Relaxed crystal structures

MgAl3GeN5 (P21), relaxed in r2SCAN:
{"group": "P2_1", "cell": {"a": 6.347, "b": 5.057, "c": 13.679, "beta": 96.66}, "sites": [["Al", "2a", 0.0151, 0.0008, 0.0663], ["Al", "2a", 0.5181, 0.0008, 0.0664], ["Al", "2a", 0.0818, 0.4992, 0.3351], ["Al", "2a", 0.5852, 0.4996, 0.3364], ["Al", "2a", 0.1146, 0, 0.4688], ["Al", "2a", 0.6194, 0.0011, 0.4682], ["Mg", "2a", 0.7831, 0.5075, 0.1337], ["Mg", "2a", 0.3161, 0.0078, 0.266], ["Ge", "2a", 0.283, 0.4993, 0.1311], ["Ge", "2a", 0.8176, 0.9969, 0.2717], ["N", "2a", 0.7846, 0.0915, 0.1381], ["N", "2a", 0.3165, 0.5914, 0.2656], ["N", "2a", 0.8183, 0.6285, 0.2778], ["N", "2a", 0.2803, 0.1314, 0.1215], ["N", "2a", 0.0683, 0.1258, 0.3382], ["N", "2a", 0.5999, 0.1261, 0.3378], ["N", "2a", 0.0347, 0.6288, 0.0636], ["N", "2a", 0.497, 0.629, 0.0634], ["N", "2a", 0.1188, 0.6213, 0.466], ["N", "2a", 0.6154, 0.6221, 0.4693]]}

MgBeGeSiN4 (Pc), relaxed in r2SCAN:
{"group": "Pn", "cell": {"a": 6.193, "b": 5.227, "c": 4.899, "beta": 90.21}, "sites": [["Be", "2a", 0.25, 0.1631, 0], ["Ge", "2a", 0.7479, 0.1628, 0.0036], ["Mg", "2a", -0.0032, 0.3365, 0.5153], ["Si", "2a", -0.0038, 0.6818, 1.0028], ["N", "2a", -0.0004, 0.3543, 0.0877], ["N", "2a", 0.991, 0.7094, 0.647], ["N", "2a", 0.2205, 0.8461, 0.1246], ["N", "2a", 0.7741, 0.8359, 0.1417]]}

Mg4Al11Ge4BN20 (P1), relaxed in r2SCAN:
{"group": "P1", "cell": {"a": 6.299, "b": 5.007, "c": 13.577, "alpha": 89.99, "beta": 96.75, "gamma": 90.06}, "sites": [["B", "1a", 0.0185, 0.0018, 0.0637], ["Al", "1a", 0.9839, 0.5061, 0.9392], ["Al", "1a", 0.5141, 0.0036, 0.0659], ["Al", "1a", 0.4783, 0.5012, 0.9346], ["Al", "1a", 0.0821, 0.4996, 0.3345], ["Al", "1a", 0.9191, 0.999, 0.6657], ["Al", "1a", 0.5852, 0.5004, 0.3331], ["Al", "1a", 0.4188, 1.0002, 0.6662], ["Al", "1a", 0.1161, -0.0002, 0.4688], ["Al", "1a", 0.8852, 0.4999, 0.5305], ["Al", "1a", 0.6196, 0.0012, 0.4651], ["Al", "1a", 0.3825, 0.5012, 0.5319], ["Mg", "1a", 0.7869, 0.5134, 0.13], ["Mg", "1a", 0.2104, 0.0088, 0.8712], ["Mg", "1a", 0.3093, 0.0102, 0.2609], ["Mg", "1a", 0.6863, 0.5086, 0.7362], ["Ge", "1a", 0.269, 0.5078, 0.1288], ["Ge", "1a", 0.7213, 0.9993, 0.8755], ["Ge", "1a", 0.8232, 0.998, 0.2659], ["Ge", "1a", 0.1822, 0.4965, 0.7294], ["N", "1a", 0.8015, 0.0902, 0.1298], ["N", "1a", 0.2102, 0.5903, 0.8636], ["N", "1a", 0.3144, 0.5915, 0.2638], ["N", "1a", 0.6903, 0.0913, 0.7395], ["N", "1a", 0.8198, 0.6275, 0.2749], ["N", "1a", 0.1831, 0.1259, 0.725], ["N", "1a", 0.2464, 0.1302, 0.113], ["N", "1a", 0.7189, 0.6286, 0.8809], ["N", "1a", 0.0702, 0.1253, 0.338], ["N", "1a", 0.9312, 0.6243, 0.6618], ["N", "1a", 0.5995, 0.1239, 0.332], ["N", "1a", 0.4024, 0.6247, 0.6635], ["N", "1a", 0.0318, 0.6816, 0.0627], ["N", "1a", 0.9684, 0.1257, 0.9539], ["N", "1a", 0.493, 0.6281, 0.0648], ["N", "1a", 0.4989, 0.129, 0.9368], ["N", "1a", 0.1197, 0.6202, 0.466], ["N", "1a", 0.8811, 0.1199, 0.5337], ["N", "1a", 0.6155, 0.6204, 0.4671], ["N", "1a", 0.3877, 0.1205, 0.5316]]}

MgBe3GeN4 (P3m1), relaxed in r2SCAN:
{"group": "P3m1", "cell": {"a": 2.963, "c": 9.987}, "sites": [["Mg", "1a", 0, 0, 0.136], ["Be", "1b", "1/3", "2/3", 0.3172], ["Ge", "1c", "2/3", "1/3", 0.5762], ["Be", "1b", "1/3", "2/3", 0.8045], ["Be", "1c", "2/3", "1/3", 0.9442], ["N", "1b", "1/3", "2/3", -0.0218], ["N", "1c", "2/3", "1/3", 0.2644], ["N", "1b", "1/3", "2/3", 0.505], ["N", "1c", "2/3", "1/3", 0.7571]]}

MgAl2GeN4 (Cmc21), relaxed in r2SCAN:
{"group": "Cmc2_1", "cell": {"a": 6.374, "b": 10.884, "c": 5.08}, "sites": [["Al", "8b", 0.2553, 0.083, 0], ["Mg", "4a", 0, 0.166, 0.5064], ["Ge", "4a", 0, 0.3361, 0.9975], ["N", "4a", 0, 0.167, 0.0931], ["N", "4a", 0, 0.3424, 0.6307], ["N", "8b", 0.2341, 0.4198, 0.1277]]}

LiMgGeSi2N5 (P21), relaxed in r2SCAN:
{"group": "P2_1", "cell": {"a": 5.443, "b": 4.91, "c": 8.232, "beta": 109.45}, "sites": [["Ge", "2a", 0.3528, 0.99, -0.0006], ["Si", "2a", 0.5347, -0.0369, 0.3987], ["Si", "2a", 0.1324, -0.0351, 0.5987], ["Mg", "2a", 0.7466, 0.9668, 0.7954], ["Li", "2a", 0.9396, 0.9719, 0.2061], ["N", "2a", 0.3357, 0.3585, -0.0017], ["N", "2a", 0.5814, 0.3249, 0.4364], ["N", "2a", 0.6906, 0.3849, 0.7916], ["N", "2a", 0.8936, 0.383, 0.2094], ["N", "2a", 0.1477, 0.3226, 0.5592]]}

MgAl3GeN5 (P21), relaxed in PBEsol:
{"group": "P2_1", "cell": {"a": 6.363, "b": 5.064, "c": 13.7, "beta": 96.67}, "sites": [["Al", "2a", 0.0149, 0.0008, 0.0663], ["Al", "2a", 0.5183, 0.0008, 0.0664], ["Al", "2a", 0.0818, 0.499, 0.335], ["Al", "2a", 0.5851, 0.4995, 0.3365], ["Al", "2a", 0.1146, -0.0003, 0.469], ["Al", "2a", 0.6194, 0.0009, 0.4682], ["Mg", "2a", 0.783, 0.5069, 0.1336], ["Mg", "2a", 0.3159, 0.0071, 0.266], ["Ge", "2a", 0.283, 0.4992, 0.1312], ["Ge", "2a", 0.8177, 0.9966, 0.2717], ["N", "2a", 0.7847, 0.0914, 0.1382], ["N", "2a", 0.3165, 0.5911, 0.2657], ["N", "2a", 0.8182, 0.6278, 0.2777], ["N", "2a", 0.2803, 0.1309, 0.1215], ["N", "2a", 0.0685, 0.1253, 0.3382], ["N", "2a", 0.5996, 0.1255, 0.3377], ["N", "2a", 0.0346, 0.6284, 0.0637], ["N", "2a", 0.4971, 0.6286, 0.0635], ["N", "2a", 0.1189, 0.6209, 0.466], ["N", "2a", 0.6154, 0.6216, 0.4695]]}

MgAl3GeN5 (Pmn21), relaxed in r2SCAN:
{"group": "Pmn2_1", "cell": {"a": 6.349, "b": 27.175, "c": 5.057}, "sites": [["Al", "4b", 0.249, 0.0332, 0.0003], ["Al", "4b", 0.2489, 0.2342, 0.0003], ["Al", "4b", 0.2475, 0.4352, 0], ["Al", "4b", 0.2519, 0.631, -0.0012], ["Al", "4b", 0.2486, 0.8321, 0.0004], ["Al", "2a", 0, 0.4671, 0.5], ["Al", "2a", 0, 0.5333, 0.0006], ["Mg", "2a", 0, 0.0674, 0.5083], ["Mg", "2a", 0, 0.2679, 0.507], ["Mg", "2a", 0, 0.6659, 0.5073], ["Mg", "2a", 0, 0.8663, 0.5083], ["Ge", "2a", 0, 0.1359, 0.9988], ["Ge", "2a", 0, 0.3368, 0.9963], ["Ge", "2a", 0, 0.7333, 0.9988], ["Ge", "2a", 0, 0.9348, 0.9987], ["N", "2a", 0, 0.0691, 0.0913], ["N", "2a", 0, 0.27, 0.0909], ["N", "2a", 0, 0.4678, 0.1203], ["N", "2a", 0, 0.666, 0.0909], ["N", "2a", 0, 0.868, 0.0915], ["N", "2a", 0, 0.1402, 0.6305], ["N", "2a", 0, 0.3399, 0.6279], ["N", "2a", 0, 0.5338, 0.6209], ["N", "2a", 0, 0.7381, 0.631], ["N", "2a", 0, 0.9389, 0.6305], ["N", "4b", 0.2318, 0.1694, 0.1283], ["N", "4b", 0.2341, 0.37, 0.1253], ["N", "4b", 0.2486, 0.565, 0.121], ["N", "4b", 0.2311, 0.7672, 0.1283], ["N", "4b", 0.2319, 0.9683, 0.1282]]}

MgAl3GeN5 (C2221), relaxed in r2SCAN:
{"group": "C222_1", "cell": {"a": 4.469, "b": 21.842, "c": 4.467}, "sites": [["Al", "4b", 0, 0.0483, 0.25], ["Al", "4b", 0, 0.25, 0.25], ["Al", "4b", 0, 0.4508, 0.25], ["Mg", "4b", 0, 0.6503, 0.25], ["Ge", "4b", 0, 0.8511, 0.25], ["N", "4a", 0.2567, 0, 0], ["N", "8c", 0.7651, 0.0968, 0.9865], ["N", "8c", 0.2312, 0.2022, 0.9808]]}
